Relaxed structures from a DFT study of SiHMe3 adsorbed on amorphous SiO2 with 4.1 Si-CH3 per nm²

They can include metastable forms and reference structures, such as a clean host or a free molecule. Learned potentials proposed many of the starting structures, and made any amorphous part.

A slab (C9H34O54Si30), relaxed in r2SCAN+rVV10 with the first 34 atoms held:
127
Lattice="12.0481 0 0 -0.1842 12.0409 0 0 0 32" pbc="T T F"
H 6.495 8.504 5
H 1.397 2.37 5.221
H 5.891 4.253 5.189
H 11.44 11.547 5.236
O 0.269 11.591 5.618
O 0.771 2.226 5.933
O 8.161 3.645 6.092
H 10.633 4.226 6.212
Si 6.606 3.958 6.436
Si 6.571 8.685 6.449
Si 0.771 0.764 6.654
O 7.192 10.182 6.744
H 2.94 4.14 6.884
Si 9.444 3.98 7.027
O 5.941 2.668 7.147
O 7.549 7.546 7.092
O 5.076 8.57 7.086
O 2.237 0.405 7.21
O 6.488 5.182 7.481
O 9.145 0.083 7.704
O 11.695 0.874 7.784
O 9.067 5.368 7.81
O 3.884 10.753 7.875
O 9.703 2.679 7.951
Si 7.654 6.183 7.968
Si 7.948 10.878 8
Si 3.326 0.06 8.346
Si 10.2 1.178 8.301
Si 4.285 9.267 8.312
O 8.806 9.659 8.647
O 2.967 8.441 8.835
O 6.863 11.426 9.101
O 5.329 9.28 9.562
O 2.308 11.819 9.685
Si 2.991 4.302 8.336
O 2.95 5.892 8.512
O 4.467 1.168 8.66
Si 5.356 2.521 8.669
O 4.367 3.751 8.983
O 1.776 3.595 9.15
O 7.32 6.454 9.525
Si 2.828 7.041 9.611
O 6.503 2.619 9.832
O 10.334 1.079 9.899
Si 9.22 9.477 10.204
O 1.4 6.866 10.366
O 10.702 10.031 10.44
O 11.7 3.273 10.562
O 4.131 7.036 10.594
Si 1.268 3.342 10.669
O 9.034 7.965 10.715
Si 7.109 11.454 10.71
O 9.02 3.143 10.801
Si 10.439 2.332 10.924
Si 4.974 8.402 10.917
Si 7.583 2.401 11.027
Si 7.691 7.084 10.962
Si 2.021 0.327 11.126
O 7.937 0.834 11.06
O 8.201 10.349 11.094
O 1.964 1.962 11.214
O 0.334 11.862 11.337
O 6.415 7.961 11.513
O 1.632 4.619 11.634
Si 11.471 10.603 11.737
O 5.888 11.232 11.745
Si 1.155 6.172 11.823
O 3.97 9.264 11.848
O 8.031 5.981 12.07
O 0.377 9.366 12.161
O 2.789 11.679 12.249
O 10.738 1.773 12.396
H 4.033 3.087 12.439
O 11.722 6.205 12.495
O 7.116 2.705 12.557
O 1.954 7.199 12.825
H 3.963 4.798 12.871
Si 3.386 10.323 12.931
O 10.441 11.184 12.865
H 10.425 4.358 13.18
H 8.94 3.492 13.272
C 4.159 3.796 13.259
Si 1.174 8.566 13.322
Si 6.008 11.189 13.406
Si 10.368 0.648 13.502
H 5.207 3.76 13.552
Si 8.563 5.869 13.618
C 9.497 4.28 13.748
H 7.106 9.059 13.679
H 8.319 10.328 13.716
O 6.255 0.666 13.942
O 8.811 0.945 13.877
Si 7.408 1.789 13.912
O 9.689 7.034 13.943
O 2.277 9.595 13.869
O 4.568 10.683 13.943
Si 11.279 6.715 14.025
C 7.314 10.068 14.037
H 1.619 3.454 14.234
O 0.042 8.102 14.373
H 6.311 5.432 14.519
H 3.188 0.935 14.632
H 6.743 7.133 14.649
H 0.443 0.721 14.702
Si 3.037 3.407 14.698
H 9.746 3.987 14.764
C 7.127 6.116 14.755
C 11.441 0.836 14.98
H 11.878 4.521 15.075
H 7.279 10.06 15.129
C 3.328 1.699 15.399
H 11.322 1.823 15.433
C 11.774 5.558 15.383
C 7.203 2.722 15.486
H 6.202 3.155 15.537
H 3.148 5.714 15.623
H 11.211 0.081 15.734
H 7.923 3.509 15.677
H 4.341 1.576 15.785
H 0.688 5.886 15.779
H 7.408 5.976 15.801
C 3.293 4.708 16.025
H 2.629 1.492 16.214
H 11.05 5.609 16.199
H 7.275 1.988 16.293
H 4.313 4.659 16.416
H 2.613 4.578 16.869

A slab (C9H34O54Si30), relaxed in r2SCAN+rVV10 with the first 34 atoms held:
127
Lattice="12.0481 0 0 -0.1842 12.0409 0 0 0 32" pbc="T T F"
H 6.495 8.504 5
H 1.397 2.37 5.221
H 5.891 4.253 5.189
H 11.44 11.547 5.236
O 0.269 11.591 5.618
O 0.771 2.226 5.933
O 8.161 3.645 6.092
H 10.633 4.226 6.212
Si 6.606 3.958 6.436
Si 6.571 8.685 6.449
Si 0.771 0.764 6.654
O 7.192 10.182 6.744
H 2.94 4.14 6.884
Si 9.444 3.98 7.027
O 5.941 2.668 7.147
O 7.549 7.546 7.092
O 5.076 8.57 7.086
O 2.237 0.405 7.21
O 6.488 5.182 7.481
O 9.145 0.083 7.704
O 11.695 0.874 7.784
O 9.067 5.368 7.81
O 3.884 10.753 7.875
O 9.703 2.679 7.951
Si 7.654 6.183 7.968
Si 7.948 10.878 8
Si 3.326 0.06 8.346
Si 10.2 1.178 8.301
Si 4.285 9.267 8.312
O 8.806 9.659 8.647
O 2.967 8.441 8.835
O 6.863 11.426 9.101
O 5.329 9.28 9.562
O 2.308 11.819 9.685
Si 2.992 4.303 8.336
O 2.955 5.894 8.508
O 4.467 1.168 8.66
Si 5.356 2.521 8.669
O 4.367 3.751 8.983
O 1.776 3.602 9.153
O 7.32 6.455 9.524
Si 2.83 7.04 9.61
O 6.503 2.62 9.832
O 10.333 1.078 9.899
Si 9.221 9.477 10.204
O 1.402 6.862 10.364
O 10.703 10.031 10.438
O 11.7 3.271 10.563
O 4.132 7.036 10.594
Si 1.268 3.343 10.672
O 9.034 7.966 10.715
Si 7.109 11.454 10.71
O 9.02 3.142 10.802
Si 10.44 2.33 10.924
Si 4.975 8.402 10.917
Si 7.583 2.402 11.027
Si 7.692 7.085 10.962
Si 2.021 0.327 11.126
O 7.935 0.835 11.059
O 8.203 10.351 11.094
O 1.966 1.962 11.213
O 0.334 11.864 11.336
O 6.416 7.961 11.513
O 1.631 4.618 11.639
Si 11.473 10.603 11.735
O 5.888 11.23 11.746
Si 1.153 6.172 11.822
O 3.97 9.264 11.848
O 8.033 5.98 12.069
O 0.38 9.368 12.158
O 2.789 11.679 12.249
O 10.738 1.771 12.396
H 4.03 3.071 12.45
O 11.719 6.209 12.49
O 7.116 2.707 12.557
O 1.953 7.2 12.825
H 3.961 4.783 12.88
Si 3.386 10.323 12.931
O 10.441 11.181 12.863
H 10.43 4.357 13.18
H 8.945 3.491 13.267
C 4.152 3.781 13.271
Si 1.173 8.567 13.321
Si 6.008 11.19 13.406
Si 10.366 0.645 13.501
H 5.198 3.744 13.571
Si 8.564 5.865 13.617
C 9.501 4.278 13.745
H 7.105 9.059 13.685
H 8.319 10.327 13.713
O 6.253 0.667 13.942
O 8.808 0.941 13.873
Si 7.407 1.789 13.911
O 9.688 7.032 13.945
O 2.277 9.595 13.869
O 4.569 10.682 13.943
Si 11.279 6.716 14.022
C 7.314 10.069 14.038
H 1.606 3.439 14.231
O 0.039 8.104 14.369
H 6.316 5.413 14.517
H 3.179 0.919 14.639
H 6.73 7.12 14.635
H 0.436 0.708 14.715
Si 3.021 3.392 14.703
C 7.124 6.108 14.75
H 9.746 3.985 14.762
C 11.432 0.83 14.984
H 11.887 4.521 15.066
H 7.282 10.064 15.13
C 3.313 1.685 15.405
H 11.316 1.817 15.436
C 11.783 5.558 15.375
C 7.212 2.719 15.487
H 6.208 3.141 15.55
H 3.133 5.699 15.629
H 11.191 0.076 15.736
H 7.927 3.513 15.67
H 4.326 1.566 15.795
H 0.696 5.889 15.767
H 7.402 5.978 15.798
C 3.269 4.692 16.032
H 2.612 1.476 16.218
H 11.062 5.605 16.195
H 7.303 1.985 16.292
H 4.286 4.638 16.431
H 2.581 4.563 16.87

A slab (C9H34O54Si30), relaxed in r2SCAN+rVV10 with the first 34 atoms held:
127
Lattice="12.0481 0 0 -0.1842 12.0409 0 0 0 32" pbc="T T F"
H 6.495 8.504 5
H 1.397 2.37 5.221
H 5.891 4.253 5.189
H 11.44 11.547 5.236
O 0.269 11.591 5.618
O 0.771 2.226 5.933
O 8.161 3.645 6.092
H 10.633 4.226 6.212
Si 6.606 3.958 6.436
Si 6.571 8.685 6.449
Si 0.771 0.764 6.654
O 7.192 10.182 6.744
H 2.94 4.14 6.884
Si 9.444 3.98 7.027
O 5.941 2.668 7.147
O 7.549 7.546 7.092
O 5.076 8.57 7.086
O 2.237 0.405 7.21
O 6.488 5.182 7.481
O 9.145 0.083 7.704
O 11.695 0.874 7.784
O 9.067 5.368 7.81
O 3.884 10.753 7.875
O 9.703 2.679 7.951
Si 7.654 6.183 7.968
Si 7.948 10.878 8
Si 3.326 0.06 8.346
Si 10.2 1.178 8.301
Si 4.285 9.267 8.312
O 8.806 9.659 8.647
O 2.967 8.441 8.835
O 6.863 11.426 9.101
O 5.329 9.28 9.562
O 2.308 11.819 9.685
Si 2.992 4.306 8.338
O 2.97 5.899 8.489
O 4.468 1.167 8.661
Si 5.356 2.521 8.666
O 4.366 3.749 8.983
O 1.78 3.627 9.181
O 7.324 6.463 9.522
Si 2.845 7.034 9.603
O 6.515 2.63 9.814
O 10.332 1.084 9.902
Si 9.232 9.484 10.2
O 1.424 6.829 10.365
O 10.716 10.041 10.421
O 11.717 3.262 10.599
O 4.151 7.026 10.58
Si 1.287 3.341 10.702
O 9.043 7.974 10.717
Si 7.11 11.449 10.709
O 9.023 3.134 10.831
Si 10.447 2.324 10.944
Si 4.98 8.398 10.915
Si 7.572 2.409 11.027
Si 7.7 7.09 10.959
Si 2.036 0.326 11.132
O 7.911 0.839 11.068
O 8.223 10.364 11.09
O 1.998 1.961 11.224
O 0.343 11.875 11.349
O 6.424 7.966 11.514
O 1.657 4.603 11.692
Si 11.475 10.613 11.726
O 5.893 11.187 11.738
Si 1.169 6.162 11.831
O 3.957 9.242 11.843
O 8.044 5.974 12.052
O 0.381 9.376 12.146
O 2.808 11.665 12.244
O 10.743 1.758 12.417
O 7.053 2.725 12.539
O 11.719 6.209 12.469
O 1.948 7.206 12.83
O 10.427 11.178 12.846
Si 3.389 10.305 12.93
H 10.416 4.329 13.208
H 8.927 3.468 13.297
Si 1.164 8.574 13.314
Si 6.015 11.16 13.397
Si 10.323 0.629 13.501
Si 8.553 5.855 13.606
H 7.127 9.048 13.73
H 8.336 10.319 13.696
O 8.762 0.954 13.834
C 9.48 4.264 13.764
O 6.224 0.647 13.903
Si 7.355 1.792 13.882
H 4.042 4.153 13.94
O 9.682 7.015 13.94
O 2.268 9.599 13.87
O 4.586 10.63 13.938
Si 11.275 6.717 13.997
C 7.338 10.07 14.046
H 3.748 1.154 14.275
H 1.278 2.898 14.359
O 0.018 8.114 14.351
H 6.307 5.381 14.468
H 6.678 7.097 14.57
H 2.97 5.296 14.738
C 7.093 6.097 14.71
H 9.713 3.991 14.791
H 0.312 0.558 14.854
C 3.52 4.363 14.878
C 11.303 0.746 15.049
H 11.9 4.517 15.009
H 7.323 10.101 15.138
C 3.322 1.32 15.264
Si 2.401 2.936 15.344
C 11.823 5.554 15.325
H 2.677 0.47 15.498
H 11.212 1.733 15.506
C 7.123 2.714 15.456
H 6.106 3.109 15.483
H 7.813 3.529 15.647
H 4.271 4.542 15.653
H 0.76 5.879 15.665
H 10.955 -0.001 15.766
H 7.349 5.988 15.766
H 4.151 1.301 15.976
H 11.151 5.605 16.185
H 7.212 1.988 16.268
C 1.72 3.148 17.077
H 1.188 4.089 17.221
H 1.037 2.333 17.328
H 2.542 3.115 17.797

A slab (C9H34O54Si30), relaxed in r2SCAN+rVV10 with the first 34 atoms held:
127
Lattice="12.0481 0 0 -0.1842 12.0409 0 0 0 32" pbc="T T F"
H 6.495 8.504 5
H 1.397 2.37 5.221
H 5.891 4.253 5.189
H 11.44 11.547 5.236
O 0.269 11.591 5.618
O 0.771 2.226 5.933
O 8.161 3.645 6.092
H 10.633 4.226 6.212
Si 6.606 3.958 6.436
Si 6.571 8.685 6.449
Si 0.771 0.764 6.654
O 7.192 10.182 6.744
H 2.94 4.14 6.884
Si 9.444 3.98 7.027
O 5.941 2.668 7.147
O 7.549 7.546 7.092
O 5.076 8.57 7.086
O 2.237 0.405 7.21
O 6.488 5.182 7.481
O 9.145 0.083 7.704
O 11.695 0.874 7.784
O 9.067 5.368 7.81
O 3.884 10.753 7.875
O 9.703 2.679 7.951
Si 7.654 6.183 7.968
Si 7.948 10.878 8
Si 3.326 0.06 8.346
Si 10.2 1.178 8.301
Si 4.285 9.267 8.312
O 8.806 9.659 8.647
O 2.967 8.441 8.835
O 6.863 11.426 9.101
O 5.329 9.28 9.562
O 2.308 11.819 9.685
Si 2.995 4.306 8.335
O 2.99 5.9 8.479
O 4.469 1.165 8.659
Si 5.355 2.519 8.665
O 4.364 3.744 8.985
O 1.776 3.633 9.172
O 7.332 6.456 9.527
Si 2.85 7.031 9.594
O 6.512 2.626 9.812
O 10.333 1.086 9.901
Si 9.225 9.485 10.203
O 1.423 6.819 10.338
O 10.705 10.046 10.435
O 11.708 3.27 10.588
O 4.148 7.028 10.582
Si 1.28 3.341 10.689
O 9.044 7.975 10.717
Si 7.106 11.456 10.71
O 9.016 3.142 10.821
Si 10.438 2.332 10.934
Si 4.982 8.397 10.916
Si 7.569 2.409 11.024
Si 7.706 7.088 10.964
Si 2.028 0.321 11.131
O 7.922 0.842 11.06
O 8.207 10.358 11.093
O 1.976 1.955 11.211
O 0.34 11.859 11.358
O 6.425 7.96 11.514
O 1.653 4.597 11.683
Si 11.461 10.608 11.745
O 5.886 11.221 11.744
Si 1.169 6.159 11.805
O 3.968 9.25 11.845
O 8.066 5.989 12.07
O 0.343 9.361 12.187
O 2.796 11.667 12.25
O 10.731 1.765 12.406
O 11.716 6.214 12.431
O 7.046 2.722 12.534
O 1.951 7.201 12.801
Si 3.382 10.306 12.93
O 10.415 11.187 12.861
H 10.399 4.316 13.152
H 8.931 3.432 13.299
Si 1.163 8.552 13.324
Si 5.997 11.191 13.404
Si 10.305 0.643 13.496
Si 8.57 5.832 13.624
C 9.487 4.236 13.744
H 7.094 9.073 13.729
H 8.315 10.334 13.701
O 8.741 0.951 13.829
O 6.192 0.674 13.929
Si 7.34 1.806 13.89
O 2.267 9.584 13.865
O 4.569 10.652 13.942
H 3.756 2.176 14.03
Si 11.324 6.65 13.995
O 9.729 6.948 14.004
C 7.316 10.092 14.05
H 2.015 2.392 14.175
H 6.297 5.413 14.446
O 0.054 8.047 14.381
H 3.091 3.742 14.511
C 2.976 2.661 14.623
H 6.738 7.111 14.61
C 7.108 6.09 14.722
H 0.325 0.706 14.796
H 9.764 3.968 14.762
H -0.026 4.391 14.816
C 11.311 0.826 15.021
H 7.3 10.118 15.142
C -0.068 5.407 15.205
H 11.165 1.813 15.464
C 7.142 2.744 15.455
H 6.147 3.192 15.486
H 0.949 5.708 15.465
H 7.875 3.518 15.651
H 11.041 0.074 15.766
H 7.345 5.936 15.776
H 3.677 11.857 16.01
H 11.401 5.396 16.131
H 1.925 11.886 16.165
H 7.182 2.016 16.269
Si 3.066 2.129 16.416
C 3.036 0.267 16.563
H 0.701 2.566 17.047
H 4.352 2.625 16.993
C 1.677 2.892 17.414
H 1.702 3.983 17.367
H 2.932 11.995 17.607
H 1.749 2.602 18.464

A slab (C6H24O54Si29), relaxed in r2SCAN+rVV10 with the first 34 atoms held:
113
Lattice="12.0481 0 0 -0.1842 12.0409 0 0 0 28" pbc="T T F"
H 6.495 8.504 5
H 1.397 2.37 5.221
H 5.891 4.253 5.189
H 11.44 11.547 5.236
O 0.269 11.591 5.618
O 0.771 2.226 5.933
O 8.161 3.645 6.092
H 10.633 4.226 6.212
Si 6.606 3.958 6.436
Si 6.571 8.685 6.449
Si 0.771 0.764 6.654
O 7.192 10.182 6.744
H 2.94 4.14 6.884
Si 9.444 3.98 7.027
O 5.941 2.668 7.147
O 7.549 7.546 7.092
O 5.076 8.57 7.086
O 2.237 0.405 7.21
O 6.488 5.182 7.481
O 9.145 0.083 7.704
O 11.695 0.874 7.784
O 9.067 5.368 7.81
O 3.884 10.753 7.875
O 9.703 2.679 7.951
Si 7.654 6.183 7.968
Si 7.948 10.878 8
Si 3.326 0.06 8.346
Si 10.2 1.178 8.301
Si 4.285 9.267 8.312
O 8.806 9.659 8.647
O 2.967 8.441 8.835
O 6.863 11.426 9.101
O 5.329 9.28 9.562
O 2.308 11.819 9.685
Si 2.997 4.306 8.335
O 2.988 5.9 8.479
O 4.468 1.165 8.658
Si 5.356 2.518 8.666
O 4.367 3.745 8.985
O 1.78 3.629 9.172
O 7.331 6.455 9.527
Si 2.849 7.031 9.594
O 6.513 2.622 9.813
O 10.333 1.086 9.901
Si 9.224 9.485 10.203
O 1.421 6.817 10.339
O 10.703 10.048 10.438
O 11.709 3.271 10.582
O 4.147 7.028 10.581
Si 1.28 3.34 10.688
O 9.044 7.974 10.715
Si 7.105 11.454 10.711
O 9.016 3.141 10.82
Si 10.44 2.334 10.932
Si 4.982 8.397 10.916
Si 7.571 2.406 11.025
Si 7.706 7.088 10.963
Si 2.027 0.32 11.131
O 7.923 0.839 11.066
O 8.204 10.355 11.093
O 1.976 1.955 11.215
O 0.339 11.859 11.356
O 6.424 7.959 11.513
O 1.653 4.596 11.683
Si 11.458 10.612 11.749
O 5.884 11.217 11.742
Si 1.169 6.158 11.807
O 3.969 9.248 11.847
O 8.065 5.991 12.071
O 0.336 9.363 12.193
O 2.795 11.664 12.247
O 10.735 1.773 12.406
O 11.719 6.207 12.441
O 7.052 2.722 12.536
O 1.952 7.203 12.799
Si 3.384 10.307 12.931
O 10.415 11.196 12.864
H 10.396 4.316 13.171
H 8.918 3.448 13.291
Si 1.164 8.553 13.325
Si 5.998 11.185 13.404
Si 10.321 0.655 13.503
Si 8.569 5.843 13.624
H 7.114 9.069 13.696
H 8.319 10.344 13.706
O 8.76 0.97 13.85
C 9.477 4.242 13.752
O 6.212 0.666 13.927
Si 7.348 1.806 13.892
O 2.269 9.584 13.865
O 4.569 10.654 13.945
Si 11.322 6.653 14.001
O 9.729 6.959 14
C 7.319 10.084 14.04
O 0.059 8.046 14.386
H 6.299 5.426 14.456
H 6.734 7.127 14.598
C 7.108 6.109 14.722
H 0.36 0.712 14.777
H 9.737 3.963 14.771
H -0.053 4.397 14.842
C 11.348 0.825 15.017
H 7.292 10.087 15.132
C 11.954 5.414 15.227
H 11.206 1.8 15.486
C 7.119 2.744 15.456
H 6.102 3.138 15.488
H 0.918 5.711 15.509
H 7.809 3.56 15.639
H 11.09 0.055 15.747
H 7.349 5.969 15.777
H 11.352 5.412 16.138
H 7.212 2.025 16.274
